Relaxed structures: amorphous SiO2/HfO2 with an oxide layer of 50% Ga and 50% La

Each slab has the added oxide between SiO2 below and HfO2 above. Learned potentials melted, quenched and relaxed it. DFT then relaxed only its middle, for up to 12 steps.

A slab (Ga4Hf24La4O108Si24), relaxed in r2SCAN:
164
Lattice="10.5 0 0 0 10.5 0 0 0 29" pbc="T T F"
O 5.884 4.93 5.203
O 6.747 2.186 5.289
O 7.482 9.965 5.355
O 4.007 6.961 5.487
O 6.456 7.503 5.501
O 4.28 2.982 5.652
O 2.08 8.963 5.695
O 2.395 1.121 5.771
O 1.597 6.34 5.824
Si 5.82 3.424 5.859
O 1.711 3.65 5.855
Si 5.43 6.338 5.93
Si 7.099 0.85 6.155
Si 2.645 7.499 6.177
O 8.898 7.745 6.214
Si 7.484 8.54 6.167
Si 2.865 2.581 6.292
O 9.919 5.189 6.274
Si 1.023 4.974 6.466
Si 1.762 10.338 6.526
O 0.201 0.15 6.855
O 5.765 0.5 7.055
Si 9.241 6.435 7.104
O 8.332 1.097 7.175
O 6.34 3.605 7.4
O 5.428 6.012 7.545
O 7.07 8.876 7.715
O 7.943 5.783 7.795
O 2.886 7.628 7.781
O 3.097 2.569 7.891
Si 9.657 0.679 7.986
O 2.472 10.2 7.969
O 1.308 4.886 8.068
Si 6.574 5.019 8.182
O 10.321 6.966 8.225
Si 6.027 9.979 8.306
Si 3.154 8.936 8.703
O 10.076 2.051 8.78
O 4.735 9.194 8.833
O 9.274 10.052 9.097
Si 0.486 5.753 9.164
Si 3.197 2.713 9.475
O 6.453 0.321 9.642
O 10.084 4.537 9.79
O 6.484 4.922 9.78
O 4.02 1.406 9.988
Si 0.12 2.993 9.968
O 4.07 3.988 9.98
O 1.73 2.872 10.093
O 2.63 8.739 10.186
O 1.345 6.379 10.373
Si 5.49 1.158 10.649
Si 9.305 9.684 10.69
Si 5.491 4.095 10.759
O 6.156 2.611 10.941
O 0.383 9.796 11.037
O 8.769 8.242 11.131
O 10.091 2.48 11.375
Si 1.816 9.275 11.454
O 8.588 0.353 11.607
Si 1.343 6.419 11.996
O 2.558 0.026 12.104
O 5.2 0.442 12.074
O 5.362 4.723 12.232
Si 9.417 1.478 12.427
O 1.775 7.973 12.473
O 10.382 6.03 12.56
Ga 8.976 7.328 12.702
O 2.388 5.479 12.751
Si 3.842 0.388 12.98
O 7.553 6.396 13.342
Ga 4.071 5.406 13.381
O 10.445 0.846 13.52
O 8.664 2.509 13.465
O 3.62 1.801 13.725
O 4.665 6.987 14.098
O 4.036 9.754 14.092
O 9.833 7.923 14.24
La 6.916 4.003 14.276
Ga 6.489 7.249 14.625
O 4.15 4.102 14.673
O 1.532 3.168 14.835
Hf 10.215 2.253 14.94
Si 3.147 2.843 14.913
Hf 3.019 8.147 14.974
La 0.111 5.822 15.124
O 6.987 8.931 15.158
O 6.76 2.172 15.644
O 9.183 3.819 15.78
O 6.813 5.8 15.797
La 5.464 0.094 15.947
O 2.32 6.356 15.884
O 1.63 9.234 15.931
La 9.254 9.163 16.023
O 9.469 1.112 16.344
O 3.478 2.128 16.325
O 4.074 8.587 16.469
O 9.327 6.888 16.734
Hf 7.979 2.299 17.245
Hf 7.752 6.011 17.591
O 6.922 0.701 17.811
O 6.768 7.662 17.824
Hf 2.527 9.344 17.799
O 1.588 0.787 17.895
O 7.09 4.042 17.878
O 1.682 4.083 17.857
O 1.22 7.608 17.876
Ga 2.683 2.363 18.034
Hf 2.605 6.036 17.953
O 4.205 10.486 18.144
O 4.417 5.38 18.396
O 9.628 9.422 18.699
O 9.556 2.437 18.774
O 3.55 7.76 18.827
O 4.261 2.517 19.022
O 9.445 5.75 19.055
Hf 0.158 0.642 19.279
Hf 5.59 0.721 19.331
Hf 0.214 4.091 19.331
Hf 5.612 4.051 19.305
Hf 5.475 7.594 19.29
Hf 10.443 7.634 19.3
O 1.452 5.852 19.777
O 6.599 5.89 19.795
O 1.425 9.431 19.786
O 1.402 2.401 19.859
O 6.712 2.376 19.876
O 6.296 9.372 19.864
O 0.2 0.643 21.441
O 5.452 0.641 21.443
O 5.447 4.13 21.445
O 0.199 7.629 21.44
O 5.45 7.631 21.438
O 0.197 4.131 21.451
O 2.725 0.633 21.631
O 7.975 0.637 21.639
O 2.721 4.13 21.645
O 7.972 4.134 21.648
O 2.721 7.627 21.629
O 7.972 7.635 21.636
Hf 1.605 2.381 21.931
Hf 6.857 2.384 21.933
Hf 1.605 5.878 21.93
Hf 6.857 5.883 21.927
Hf 1.609 9.381 21.918
Hf 6.86 9.385 21.926
Hf 4.191 0.63 23.022
Hf 9.444 0.634 23.025
Hf 4.192 4.128 23.027
Hf 9.441 4.133 23.034
Hf 4.19 7.628 23.017
Hf 9.441 7.634 23.023
O 0.233 2.38 23.404
O 5.481 2.382 23.402
O 0.231 5.885 23.401
O 5.481 5.882 23.394
O 0.233 9.385 23.385
O 3.042 9.378 23.443
O 5.481 9.382 23.39
O 3.042 2.376 23.457
O 8.293 2.383 23.461
O 3.042 5.883 23.453
O 8.291 5.888 23.456
O 8.294 9.384 23.454

A slab (Ga4Hf24La4O108Si24), relaxed in r2SCAN:
164
Lattice="10.5 0 0 0 10.5 0 0 0 29" pbc="T T F"
O 0.84 8.941 5.199
O 9.098 7.178 5.442
O 5.346 7.885 5.518
O 3.725 9.862 5.463
O 8.989 4.465 5.704
O 6.382 10.398 5.653
O 1.665 0.791 5.766
O 8.192 1.866 5.859
O 2.261 3.598 5.931
O 4.191 5.452 5.895
O 6.791 5.821 5.919
Si 2.143 9.735 5.904
Si 9.937 8.491 5.978
Si 5.168 9.394 6.086
O 8.937 9.77 6.068
Si 8.383 5.905 6.188
Si 5.375 6.476 6.317
Si 7.77 0.373 6.367
Si 1.586 2.216 6.528
Si 9.028 3.075 6.556
O 0.037 2.566 6.734
Si 2.922 4.879 6.722
O 1.899 6.135 6.961
O 2.336 8.826 7.265
O 10.449 7.977 7.433
Si 1.474 7.513 7.741
O 5.347 9.317 7.715
O 8.534 5.994 7.814
O 2.355 1.893 7.915
O 5.153 6.781 7.914
O 7.542 0.557 7.963
O 8.458 3.424 8.054
O 3.437 4.273 8.153
Si 5.214 8.133 8.829
O 6.141 2.921 8.869
Si 8.52 4.809 8.924
Si 2.932 2.97 8.968
Si 7.034 1.542 9.178
O 1.462 7.131 9.32
O 3.862 8.509 9.615
O 1.547 3.326 9.733
O 9.912 4.885 9.732
O 6.387 7.963 9.932
O 7.341 4.909 9.992
O 5.986 0.716 10.117
O 3.802 2.238 10.114
Si 5.948 4.074 10.08
O 8.267 1.943 10.204
O 4.735 5.074 10.335
Si 0.482 4.079 10.61
Si 1.341 6.824 10.887
Si 5.048 1.685 11.062
Si 3.482 8.761 11.172
O 5.862 3.092 11.402
O 1.365 5.239 11.365
O 10.479 7.422 11.529
O 2.496 9.92 11.536
Si 8.985 2.005 11.642
O 10.245 3.031 11.603
O 2.745 7.306 11.572
Si 6.357 8.122 11.553
O 7.633 9.062 11.884
O 9.498 0.498 11.997
O 4.901 8.712 11.987
O 4.725 1.012 12.432
O 6.459 6.763 12.414
La 4.017 5.286 12.494
Si 8.666 9.852 12.791
O 8.067 2.417 12.932
Si 10.272 7.425 13.153
La 2.692 0.83 13.402
O 9.775 8.946 13.534
O 9.108 6.434 13.745
O 3.506 3.176 13.816
O 1.171 7.091 13.815
O 7.878 0.035 14.04
O 5.807 4.881 13.991
Ga 7.094 6.176 14.044
Si 7.733 1.627 14.311
Ga 5.135 3.368 14.707
O 2.995 5.441 14.892
O 6.341 2.019 15.009
O 1.752 9.763 14.961
O 1.267 2.031 15.075
O 8.842 1.874 15.49
O 4.092 0.652 15.579
Hf 2.303 3.611 15.586
O 8.123 4.7 15.594
Hf 2 6.937 15.634
O 7.322 7.212 15.611
Hf 9.117 6.381 15.919
La 10.429 0.024 15.959
O 0.599 5.051 15.973
O 0.089 7.858 16.142
O 3.6 8.043 16.129
Ga 3.052 9.79 16.3
O 4.405 3.396 16.405
Ga 8.267 3.232 16.57
Hf 5.266 1.231 17.119
O 6.692 10.376 17.518
O 6.804 2.78 17.627
O 1.88 3.34 17.6
La 5.643 8.11 17.655
O 1.522 9.582 17.68
O 1.776 6.473 17.833
Hf 0.413 4.737 18.014
O 4.661 6.017 18.005
O 9.527 6.298 17.95
O 4.045 10.238 17.965
O 9.336 3.515 18.061
O 9.209 9.255 18.07
Hf 0.165 8.018 18.217
Hf 5.276 4.179 18.402
O 4.356 2.279 18.669
Hf 7.791 10.087 19.305
O 9.153 1.122 19.377
Hf 3.094 6.356 19.428
Hf 2.688 9.74 19.409
Hf 7.981 2.664 19.498
Hf 2.629 2.861 19.453
O 3.925 8.121 19.482
O 6.741 8.406 19.691
O 1.817 1.076 19.838
O 6.686 4.375 19.769
O 3.864 4.499 19.801
O 1.299 4.607 19.831
O 6.619 1.207 19.901
O 1.338 8.15 19.881
O 2.638 2.876 21.53
O 7.887 2.888 21.522
O 2.64 6.382 21.529
O 7.89 6.373 21.521
O 2.636 9.879 21.529
O 7.884 9.875 21.521
O 0.113 2.881 21.716
O 5.36 2.881 21.716
O 0.115 6.381 21.721
O 5.363 6.379 21.714
O 0.11 9.881 21.716
O 5.359 9.881 21.717
Hf 1.23 1.13 22.012
Hf 6.476 1.13 22.005
Hf 1.232 4.63 22.012
Hf 6.484 4.63 22.007
Hf 1.232 8.131 22.014
Hf 6.479 8.13 22.004
Hf 3.898 2.878 23.112
Hf 9.145 2.88 23.106
Hf 3.9 6.378 23.11
Hf 9.145 6.377 23.108
Hf 3.895 9.878 23.113
Hf 9.143 9.878 23.105
O 2.604 1.129 23.484
O 5.046 1.13 23.537
O 7.853 1.131 23.47
O 10.293 1.129 23.534
O 2.609 4.631 23.482
O 5.051 4.629 23.535
O 7.856 4.632 23.483
O 10.297 4.628 23.536
O 2.606 8.131 23.485
O 5.049 8.128 23.533
O 7.854 8.127 23.474
O 10.295 8.131 23.537

A slab (Ga4Hf24La4O108Si24), relaxed in r2SCAN:
164
Lattice="10.5 0 0 0 10.5 0 0 0 29" pbc="T T F"
O 9.739 0.756 5.138
O 1.187 9.284 5.268
O 8.251 6.157 5.549
O 9.006 8.667 5.466
O 8.738 3.546 5.565
Si 10.173 9.781 5.724
O 2.245 6.961 5.925
O 3.973 8.956 5.867
O 6.047 0.08 5.983
Si 9.345 2.083 6.049
O 5.645 2.652 6.074
O 3.972 4.904 6.074
O 6.487 8.022 6.136
Si 2.411 8.58 6.139
Si 8.047 7.609 6.263
Si 8.325 4.835 6.486
Si 5.438 9.182 6.542
O 3.032 2.526 6.592
O 0.265 2.458 6.715
Si 4.377 3.445 6.706
Si 6.451 1.424 6.787
O 8.058 1.578 6.909
Si 2.793 5.747 6.853
Si 1.647 2.975 7.347
O 1.712 4.614 7.325
O 6.914 4.845 7.333
O 10.213 9.863 7.345
O 9.506 5.06 7.599
O 2.159 9.079 7.675
O 8.411 7.379 7.872
O 3.34 6.514 8.165
O 5.422 9.258 8.185
O 5.941 1.275 8.319
O 4.755 3.789 8.266
O 0.404 7.352 8.268
Si 0.667 8.96 8.289
Si 9.608 6.411 8.497
Si 6.05 4.673 8.714
O 1.731 2.239 8.776
O 5.608 5.957 9.482
O 6.837 3.583 9.624
Si 4.057 6.454 9.626
Si 4.989 9.307 9.735
Si 6.28 2.06 9.754
O 0.504 9.496 9.766
O 9.41 6.068 10.043
O 4.4 7.9 10.177
O 3.643 10.166 10.212
Si 1.222 2.628 10.281
O 0.578 4.097 10.406
O 7.486 1.319 10.536
O 0.056 1.537 10.618
O 6.328 9.545 10.647
O 4.969 1.992 10.686
O 3.22 5.744 10.777
Si 0.039 10.467 10.955
Si 10.275 5.281 11.191
O 2.461 2.501 11.291
Si 7.455 10.467 11.418
O 9.066 10.01 11.466
Si 2.925 9.925 11.668
Si 3.9 2.078 11.899
O 0.692 6.353 11.959
O 1.308 10.231 11.972
Ga 2.442 6.701 12.124
O 9.208 4.646 12.238
O 3.066 8.48 12.359
O 3.628 0.586 12.584
O 7.064 0.064 12.966
O 4.401 3.025 13.046
O 6.295 5.098 13.749
O 3.177 6.398 13.796
Hf 8.262 5.162 13.856
O 7.943 7.278 14.043
La 5.406 7.537 14.128
Ga 5.248 3.72 14.428
O 1.915 4.085 14.408
O 10.23 8.681 14.422
La 8.598 0.035 14.647
O 0.137 1.106 14.587
La 1.728 9.978 14.708
O 4.177 9.403 14.866
Si 2.795 5.297 14.955
O 9.803 5.936 15.02
Si 9.314 7.475 14.986
O 8.347 3.594 15.108
O 4.279 4.86 15.485
O 5.841 2.273 15.582
La 0.248 3.234 15.561
Hf 4.9 0.244 16.035
O 6.698 9.795 16.039
O 2.971 0.941 16.239
O 2.072 6.028 16.218
O 5.878 7.194 16.356
O 8.802 8.077 16.419
O 8.896 1.614 16.824
Hf 7.345 2.917 16.814
O 0.815 9.971 17.23
Hf 7.228 8.376 17.525
Ga 4.888 6.269 17.574
O 7.384 4.717 17.69
O 0.586 4.133 17.838
O 4.393 9.801 17.794
O 3.971 4.739 18.023
Hf 2.505 0.375 18.153
Hf 9.838 0.353 18.24
Hf 1.972 5.677 18.169
O 3.451 7.204 18.385
O 7.813 10.174 18.352
O 6.304 2.192 18.471
O 0.926 1.538 18.77
O 6.008 7.169 18.91
O 3.616 1.792 18.955
O 8.524 7.336 19.04
O 0.846 6.901 19.093
Hf 7.527 5.598 19.434
Hf 4.148 3.499 19.544
Hf 4.269 8.653 19.498
O 9.041 1.855 19.56
Hf 0.187 3.233 19.566
Hf 7.188 0.974 19.687
Ga 10.144 7.961 19.768
O 2.587 9.66 19.87
O 2.215 4.272 19.961
O 9.716 9.717 19.964
O 5.855 4.555 20.098
O 9.22 4.61 20.05
O 5.8 9.973 20.097
O 0.525 3.14 21.677
O 4.05 3.141 21.68
O 7.538 3.138 21.683
O 0.54 8.391 21.675
O 4.06 8.393 21.673
O 7.55 8.39 21.678
O 0.541 0.419 21.868
O 4.045 0.42 21.866
O 7.544 0.42 21.875
O 0.542 5.666 21.875
O 4.048 5.668 21.876
O 7.544 5.669 21.881
Hf 2.292 4.56 22.16
Hf 5.795 4.555 22.169
Hf 9.29 4.554 22.166
Hf 2.294 9.809 22.153
Hf 5.796 9.805 22.157
Hf 9.291 9.805 22.159
Hf 0.537 1.892 23.26
Hf 4.042 1.891 23.261
Hf 7.54 1.892 23.268
Hf 0.546 7.144 23.261
Hf 4.051 7.146 23.261
Hf 7.548 7.145 23.267
O 2.284 3.19 23.627
O 5.789 3.188 23.645
O 9.283 3.189 23.644
O 2.301 8.444 23.624
O 5.801 8.442 23.636
O 9.296 8.441 23.638
O 5.787 0.745 23.684
O 9.292 0.746 23.686
O 2.291 0.751 23.678
O 2.297 6.004 23.684
O 5.795 6 23.692
O 9.299 5.998 23.69

A slab (Ga4Hf24La4O108Si24), relaxed in r2SCAN:
164
Lattice="10.5 0 0 0 10.5 0 0 0 29" pbc="T T F"
O 8.508 2.124 5.336
O 8 7.351 5.347
O 0.157 7.94 5.304
O 2.84 7.321 5.386
O 0.565 1.267 5.491
O 2.162 9.77 5.5
O 5.884 2.443 5.576
O 5.411 6.386 5.551
O 3.276 1.653 5.707
O 7.429 4.682 5.704
O 9.048 9.944 5.702
Si 1.643 8.293 5.883
Si 9.534 1 5.969
Si 7.337 3.072 6.01
Si 6.974 6.236 6.023
Si 9.2 8.319 5.953
Si 1.981 0.748 6.116
Si 3.934 6.487 6.245
Si 4.66 1.943 6.525
O 3.195 5.057 6.471
O 4.979 0.571 7.341
O 1.437 8.235 7.48
O 9.583 1.3 7.572
O 7.467 2.858 7.618
O 4.41 3.12 7.615
O 7.012 6.582 7.624
O 9.196 7.953 7.556
O 4.149 7.168 7.687
O 1.915 0.639 7.761
Si 3.121 4.091 7.758
O 1.792 3.168 7.89
O 7.395 0.229 8.188
Si 8.22 1.629 8.376
Si 5.835 0.018 8.594
Si 8.152 7.243 8.584
Si 1.863 1.843 8.853
O 5.639 8.949 8.914
O 3.283 4.924 9.128
Si 4.548 7.76 9.1
Si 1.587 8.18 9.126
O 3.145 8.423 9.602
O 3.17 1.858 9.79
O 0.633 9.355 9.762
O 5.541 0.933 9.897
O 0.668 1.887 9.925
O 8.416 2.107 9.87
O 5.197 6.507 9.892
O 1.146 6.813 9.972
O 8.308 7.114 10.067
O 5.214 3.593 10.184
Si 4.475 5.065 10.235
Si 4.596 2.107 10.504
Si 8.211 2.822 11.305
O 7.739 4.343 11.346
Si 0.237 9.395 11.348
Si 0.572 1.897 11.542
Si 0.963 6.755 11.626
O 4.013 5.282 11.716
O 9.232 8.95 11.743
O 0.49 0.342 12.002
O 9.733 2.744 11.956
O 4.426 1.985 12.123
O 9.932 6.392 12.081
O 1.24 8.319 12.07
O 7.253 1.905 12.189
O 1.659 2.623 12.447
O 1.761 5.758 12.586
Si 8.889 7.578 12.604
O 7.401 7.012 12.691
Ga 7.23 5.224 12.869
Ga 5.901 2.645 13.088
O 5.672 4.391 13.579
Hf 3.626 5.617 13.594
La 0.2 4.187 13.862
O 6.268 9.419 14.034
O 9.392 7.932 14.136
La 2.962 1.847 14.226
O 8.461 4.76 14.219
O 5.012 6.972 14.156
O 8.497 0.36 14.251
O 5.856 1.488 14.53
Si 6.944 0.269 14.643
O 2.747 4.138 14.617
Ga 9.809 9.592 14.674
Si 5.638 8.21 14.924
O 2.456 6.84 14.994
O 1.2 9.804 15.01
O 0.728 2.006 15.1
Ga 2.467 8.561 15.592
O 4.366 8.998 15.711
O 6.837 7.753 15.966
O 6.891 0.103 16.342
La 7.954 5.491 16.301
O 2.904 0.636 16.444
O 10.397 4.565 16.376
O 9.616 9.862 16.53
Hf 0.774 0.847 16.612
La 2.173 5.478 16.86
O 3.965 4.167 17.135
O 6.942 3.499 17.182
Hf 7.963 8.941 17.33
O 2.26 8.249 17.439
Hf 4.595 10.428 17.364
O 9.075 7.307 17.62
O 9.567 1.814 17.687
O 1.618 2.63 17.718
Hf 7.456 1.688 17.757
O 5.446 1.594 18.025
O 5.839 8.931 18.125
Hf 10.285 3.775 18.241
Hf 5.233 3.764 18.404
O 5.726 5.732 18.559
O 8.697 4.885 18.675
O 8.148 10.312 18.774
O 0.726 5.439 18.881
O 3.422 0.07 19.01
O 0.859 0.157 18.968
Hf 2.324 1.804 19.346
Hf 2.152 8.921 19.267
Hf 9.522 6.564 19.408
Hf 5.742 7.433 19.417
O 7.895 2.197 19.69
Hf 9.495 0.835 19.773
O 3.91 2.937 19.802
O 0.41 2.526 19.944
O 7.683 7.674 19.874
O 3.864 7.949 19.896
O 0.461 8.024 19.898
O 2.302 4.296 21.518
O 5.799 4.303 21.515
O 9.301 4.297 21.513
O 2.303 9.544 21.517
O 9.297 9.548 21.514
O 5.801 9.552 21.513
O 2.3 1.767 21.709
O 5.8 1.775 21.707
O 9.301 1.77 21.709
O 2.3 7.017 21.711
O 5.8 7.025 21.714
O 9.3 7.02 21.704
Hf 0.551 2.884 21.999
Hf 4.049 2.888 21.999
Hf 7.551 2.888 21.996
Hf 0.551 8.133 21.996
Hf 4.049 8.136 22.001
Hf 7.551 8.138 21.997
Hf 2.3 0.298 23.101
Hf 5.8 0.301 23.097
Hf 9.299 0.299 23.099
Hf 2.3 5.547 23.102
Hf 9.3 5.55 23.096
Hf 5.8 5.551 23.102
O 0.55 1.445 23.528
O 4.049 1.447 23.525
O 7.549 1.449 23.522
O 0.55 4.254 23.47
O 4.051 4.255 23.474
O 7.551 4.256 23.47
O 0.547 6.696 23.525
O 4.048 6.697 23.529
O 7.553 6.698 23.524
O 0.548 9.504 23.468
O 4.051 9.505 23.474
O 7.55 9.506 23.472

A slab (Ga4Hf24La4O108Si24), relaxed in r2SCAN:
164
Lattice="10.5 0 0 0 10.5 0 0 0 29" pbc="T T F"
O 2.934 7.616 5.051
O 2.021 5.082 5.205
O 2.283 10.496 5.419
O 10.009 3.853 5.57
O 4.697 5.555 5.609
Si 3.159 6.142 5.735
O 1.854 2.555 5.825
O 7.084 4.106 5.826
Si 2.674 8.983 5.933
Si 1.091 3.98 6.003
O 6.705 0.15 6.184
Si 2.622 1.268 6.403
O 4.266 1.364 6.391
Si 8.585 3.684 6.416
O 9.384 10.019 6.38
Si 6.032 5.204 6.499
O 4.204 9.258 6.51
Si 5.177 0.056 6.79
O 8.49 2.088 6.76
O 6.965 6.523 6.753
O 1.292 8.655 6.765
Si 8.154 0.487 6.911
O 9.471 7.399 6.983
Si 10.236 8.835 7.176
O 2.877 6.383 7.322
O 1.141 4.42 7.569
O 8.774 4.814 7.597
Si 8.352 6.4 7.615
O 2.164 1.002 7.963
O 5.543 4.683 7.973
Si 2.068 5.465 8.386
O 5.476 10.496 8.353
O 8.065 0.122 8.489
O 10.206 9.215 8.756
O 3.242 4.594 9.171
O 8.163 6.826 9.152
Si 4.826 4.943 9.378
O 1.23 6.398 9.388
Si 2.274 1.51 9.527
Si 5.242 0.96 9.63
O 3.882 1.9 9.566
O 6.511 1.957 9.554
Si 9.084 10.042 9.587
O 0.97 2.492 9.787
O 8.673 3.218 10.153
O 4.732 6.354 10.182
O 6.03 4.306 10.304
O 9.664 0.756 10.445
Si 7.092 3.102 10.48
Si 10.034 2.327 10.633
O 8.425 9.015 10.645
Si 8.357 7.391 10.667
O 2.222 0.479 10.816
O 5.374 0.203 11.04
Si 0.936 6.522 10.98
O 9.827 6.848 11.186
O 6.976 6.952 11.366
Si 5.467 6.529 11.624
O 1.754 7.81 11.651
O 1.355 5.247 11.807
O 10.145 2.702 12.149
O 6.735 2.819 12.137
Si 2.536 0.549 12.42
O 4.474 7.547 12.408
Ga 5.528 1.107 12.595
O 5.506 5.264 12.701
Si 2.95 7.977 12.777
O 3.735 1.526 12.932
O 3.034 9.588 12.994
O 1.129 0.799 13.191
Si 6.612 4.133 13.234
O 8.366 7.706 13.319
La 0.051 4.417 13.457
O 8.021 4.863 13.462
La 10.257 8.65 13.723
O 6.3 0.42 14.028
O 2.535 7.286 14.164
O 5.933 3.595 14.57
O 9.711 0.272 14.796
Si 0.621 1.114 14.767
O 10.152 6.33 14.857
Hf 8.1 6.531 14.916
O 0.369 2.709 15.117
La 4.342 5.854 15.215
Hf 7.604 10.294 15.483
La 4.045 0.083 15.56
O 1.873 0.713 15.647
O 1.914 5.04 15.675
O 6.313 6.923 15.699
O 8.63 8.431 15.694
Ga 1.14 6.721 15.941
O 0.788 8.555 15.907
O 5.951 9.425 16.229
O 7.699 1.571 16.347
O 7.913 4.837 16.393
Hf 6.478 3.292 16.595
Ga 1.072 3.647 16.588
O 4.918 1.878 16.801
O 4.87 4.614 16.94
Hf 9.963 8.742 17.449
O 4.19 7.259 17.575
Hf 6.713 7.997 17.587
O 8.122 9.818 17.575
O 0.85 6.815 17.773
O 2.195 3.083 17.921
O 10.241 3.868 17.884
O 3.375 10.403 17.906
O 10.403 0.285 18.021
O 8.649 7.185 17.986
Hf 8.544 1.27 18.321
O 7.558 3.103 18.296
Hf 8.43 5.096 18.438
Hf 3.812 1.881 18.472
O 6.477 6.111 18.526
Ga 3.962 8.82 18.604
Hf 4.584 5.54 18.797
O 5.766 9.098 19.043
O 4.898 3.552 19.233
O 0.171 8.706 19.472
Hf 0.975 3.56 19.587
O 2.44 5.202 19.729
Hf 1.026 6.874 19.751
Hf 0.617 0.161 19.936
O 7.735 0.521 19.898
O 2.1 1.701 19.961
O 9.982 1.895 20.042
O 10.215 5.28 20.017
O 2.921 8.198 19.986
O 4.662 1.167 20.114
O 7.766 4.525 20.273
O 4.904 5.638 20.885
Hf 5.988 10.313 20.885
Hf 6.027 3.711 21.031
O 7.537 6.988 21.373
O 5.452 8.408 21.544
O 1.925 10.216 21.543
O 6.859 2.128 21.747
O 1.56 3.572 21.668
O 1.779 6.832 21.683
O 9.936 10.191 21.666
Hf 3.136 1.58 21.805
Hf 8.775 5.26 21.922
O 9.821 7.05 21.92
Hf 8.742 1.437 21.957
O 4.184 3.398 21.957
Hf 3.079 5.193 21.982
Hf 3.367 8.617 21.991
O 4.363 0.041 22.229
O 9.431 3.356 22.162
Hf 8.438 8.56 22.328
O 7.435 10.353 22.326
O 6.866 4.773 22.702
Hf 5.992 6.637 22.781
O 3.997 6.783 23.043
Hf 0.743 10.29 23.256
Hf 0.567 3.405 23.362
Hf 0.682 6.943 23.381
O 1.955 1.622 23.468
O 9.951 1.44 23.649
O 2.036 8.668 23.621
O 1.948 5.047 23.691
O 9.972 5.231 23.703
O 7.268 7.763 23.733
O 10.009 8.7 23.806

A slab (Ga4Hf24La4O108Si24), relaxed in r2SCAN:
164
Lattice="10.5 0 0 0 10.5 0 0 0 29" pbc="T T F"
O 0.076 7.246 5.111
O 2.615 6.814 5.287
O 7.717 6.801 5.641
O 3.907 4.44 5.692
O 5.443 2.107 5.778
O 6.523 4.466 5.829
O 1.752 9.341 5.753
O 3.986 0.092 5.937
O 5.176 6.732 5.929
Si 1.427 7.761 5.863
Si 9.23 7.217 6.04
Si 3.738 6.014 6.12
O 6.92 10.473 6.123
O 9.103 8.836 6.226
Si 5.208 3.607 6.255
Si 6.545 5.991 6.396
Si 5.449 0.635 6.457
Si 2.524 10.424 6.685
O 1.488 1.186 6.911
Si 8.323 10.082 6.894
O 9.348 0.839 7.096
O 10.342 3.313 7.125
O 9.539 5.99 7.085
O 1.266 7.563 7.48
Si 0.108 1.765 7.605
O 3.376 6.123 7.705
O 5.057 3.62 7.871
Si 10.142 4.735 7.905
O 6.45 5.825 8.047
O 5.37 0.556 8.077
O 2.964 9.984 8.204
O 7.96 9.428 8.32
O 1.083 5.178 8.516
Si 2.001 6.512 8.476
Si 5.653 4.68 8.934
Si 4.172 0.146 9.082
O 9.149 4.476 9.136
O 0.22 1.646 9.173
O 6.74 3.82 9.839
O 9.925 8.131 9.794
Si 8.625 9.094 9.776
O 1.948 7.297 9.872
O 4.687 5.342 10.034
O 4.928 9.515 9.979
O 3.408 1.136 10.11
Si 8.277 3.873 10.322
Si 10.018 1.293 10.582
O 7.392 8.384 10.571
O 9.114 10.441 10.561
O 8.812 2.395 10.739
Si 0.624 7.569 10.798
Si 5.867 8.822 11.068
O 0.074 6.125 11.306
Si 2.505 1.528 11.439
O 0.863 1.214 11.488
O 2.725 3.099 11.549
Si 4.488 5.972 11.535
O 5.215 7.428 11.57
O 8.405 4.744 11.685
O 2.928 6.004 11.891
O 0.905 8.492 12.053
Si 9.744 5.315 12.425
O 6.221 9.721 12.351
Ga 2.118 4.499 12.473
O 3.117 0.689 12.689
O 5.263 5.12 12.691
O 0.309 4.119 12.816
La 6.884 1.43 12.995
O 8.995 1.889 13.408
O 9.249 6.197 13.677
La 7.521 8.027 13.661
O 5.295 2.773 13.819
Ga 0.79 8.401 13.881
Si 4.776 4.261 14.009
O 3.102 4.473 14.108
Si 2.713 0.439 14.261
O 9.597 9.071 14.261
Hf 10.391 2.609 14.529
O 2.24 9.382 14.498
O 1.477 1.438 14.609
O 1.172 6.804 14.866
O 5.798 7.465 14.972
O 6.886 0.224 15.097
O 4.037 0.482 15.2
O 0.419 4.369 15.39
O 5.259 4.896 15.407
Hf 9.86 6.245 15.827
O 8.274 4.693 15.941
Hf 2.194 5.13 15.89
O 8.137 7.324 15.952
O 9.297 2.118 16.12
La 4.106 8.498 16.102
Ga 5.57 0.848 16.223
Hf 6.63 6.004 16.331
La 8.861 10.109 16.256
O 3.002 3.467 16.626
O 5.639 2.609 16.909
O 10.355 8.14 16.895
O 3.076 6.479 17.109
Hf 8.083 3.15 17.373
O 2.61 9.897 17.416
Si 4.229 3.083 17.567
O 0.427 5.553 17.558
Ga 1.003 9.245 17.593
O 5.254 10.149 17.62
O 5.625 6.938 17.845
O 0.019 0.243 17.948
O 7.583 1.153 17.887
O 7.296 4.998 18.162
O 3.722 1.957 18.67
O 4.316 4.275 18.706
O 9.53 3.171 18.795
Hf 3.881 6.491 19.008
O 7.58 8.549 18.982
Hf 3.678 10.312 19.123
Hf 0.168 4.859 19.33
O 3.568 8.364 19.289
Hf 7.163 10.41 19.372
Hf 0.116 1.423 19.532
Hf 7.196 6.607 19.455
O 1.353 3.115 19.613
O 2.205 5.405 20.009
O 1.915 0.497 20.076
Hf 3.191 3.345 20.13
O 9.031 5.799 20.061
O 5.391 0.31 20.167
O 8.934 0.52 20.167
O 5.462 5.972 20.203
O 0.191 7.131 21.748
O 3.675 7.132 21.749
O 7.185 7.125 21.746
O 0.188 1.884 21.767
O 3.679 1.884 21.767
O 7.185 1.879 21.765
O 0.189 9.856 21.95
O 3.685 9.856 21.95
O 7.187 9.852 21.943
O 0.187 4.602 21.96
O 3.686 4.603 21.96
O 7.186 4.597 21.951
Hf 1.937 0.475 22.247
Hf 5.437 0.469 22.242
Hf 8.938 0.469 22.243
Hf 1.936 5.719 22.238
Hf 5.437 5.713 22.234
Hf 8.937 5.713 22.234
Hf 0.188 8.379 23.334
Hf 3.685 8.381 23.335
Hf 7.187 8.378 23.329
Hf 0.186 3.132 23.354
Hf 3.686 3.133 23.353
Hf 7.186 3.13 23.35
O 1.935 1.837 23.73
O 5.437 1.834 23.72
O 8.936 1.832 23.722
O 1.935 7.087 23.713
O 5.435 7.085 23.7
O 8.938 7.082 23.702
O 1.936 4.281 23.773
O 5.44 4.279 23.772
O 8.933 4.277 23.771
O 1.937 9.529 23.766
O 5.439 9.525 23.761
O 8.935 9.522 23.759
